Relaxed structures: Na6TePo2

In Na6TePo2, a fraction x of the Na atoms was replaced by Li. Every composition used one cell of 9 atoms with 6 of these sites, and the atoms and the lattice relaxed.

Na6TePo2 (Immm), relaxed in r2SCAN (our DFT code):
{"group": "Immm", "cell": {"a": 5.232, "b": 7.401, "c": 15.691}, "sites": [["Na", "4g", 0, 0.2556, 0], ["Na", "8l", 0, 0.2472, 0.3355], ["Po", "4i", 0, 0, 0.1662], ["Te", "2c", 0, 0, 0.5]]}

Na6TePo2 (Immm), relaxed in PBEsol (our DFT code):
{"group": "Immm", "cell": {"a": 5.211, "b": 7.37, "c": 15.625}, "sites": [["Na", "4g", 0, 0.2559, 0], ["Na", "8l", 0, 0.2472, 0.3356], ["Po", "4i", 0, 0, 0.1662], ["Te", "2c", 0, 0, 0.5]]}

Na5LiTePo2 (Imm2), relaxed in PBEsol (our DFT code):
{"group": "Imm2", "cell": {"a": 5.135, "b": 15.358, "c": 7.257}, "sites": [["Li", "2a", 0, 0, 0.7495], ["Na", "2a", 0, 0, 0.2661], ["Na", "4d", 0, 0.3332, 0.2428], ["Na", "4d", 0, 0.3371, 0.7511], ["Po", "4d", 0, 0.1598, 0.9899], ["Te", "2b", 0, 0.5, 0.0168]]}

Na5LiTePo2 (Imm2), relaxed in optB88-vdW (CP2K):
{"group": "Imm2", "cell": {"a": 5.203, "b": 15.473, "c": 7.314}, "sites": [["Li", "2a", 0, 0, 0.7519], ["Na", "2a", 0, 0, 0.2655], ["Na", "4d", 0, 0.3347, 0.246], ["Na", "4d", 0, 0.3367, 0.7474], ["Po", "4d", 0, 0.1608, 0.9908], ["Te", "2b", 0, 0.5, 0.0142]]}

Na3Li3TePo2 (Imm2), relaxed in PBEsol (our DFT code):
{"group": "Imm2", "cell": {"a": 4.968, "b": 14.892, "c": 7.025}, "sites": [["Li", "2a", 0, 0, 0.256], ["Li", "4d", 0, 0.3362, 0.247], ["Na", "2a", 0, 0, 0.7435], ["Na", "4d", 0, 0.3358, 0.7531], ["Po", "4d", 0, 0.1662, 0.9995], ["Te", "2b", 0, 0.5, 0.0013]]}

Na3Li3TePo2 (Imm2), relaxed in optB88-vdW (CP2K):
{"group": "Imm2", "cell": {"a": 5.032, "b": 15.016, "c": 7.086}, "sites": [["Li", "2a", 0, 0, 0.254], ["Li", "4d", 0, 0.3359, 0.249], ["Na", "2a", 0, 0, 0.741], ["Na", "4d", 0, 0.3361, 0.7525], ["Po", "4d", 0, 0.166, 0.0001], ["Te", "2b", 0, 0.5, 0.0017]]}

NaLi5TePo2 (Imm2), relaxed in PBEsol (our DFT code):
{"group": "Imm2", "cell": {"a": 4.755, "b": 14.27, "c": 6.726}, "sites": [["Li", "2a", 0, 0, 0.7504], ["Li", "4d", 0, 0.3349, 0.2457], ["Li", "4d", 0, 0.3365, 0.7494], ["Na", "2a", 0, 0, 0.2567], ["Po", "4d", 0, 0.1728, 0.9899], ["Te", "2b", 0, 0.5, 0.0228]]}

Li6TePo2 (Immm), relaxed in PBEsol (our DFT code):
{"group": "Immm", "cell": {"a": 4.651, "b": 6.576, "c": 13.942}, "sites": [["Li", "4g", 0, 0.2575, 0], ["Li", "8l", 0, 0.2464, 0.3363], ["Po", "4i", 0, 0, 0.1662], ["Te", "2c", 0, 0, 0.5]]}

Li6TePo2 (Immm), relaxed in optB88-vdW (CP2K):
{"group": "Immm", "cell": {"a": 4.712, "b": 6.659, "c": 14.117}, "sites": [["Li", "4g", 0, 0.2575, 0], ["Li", "8l", 0, 0.2467, 0.3362], ["Po", "4i", 0, 0, 0.166], ["Te", "2c", 0, 0, 0.5]]}
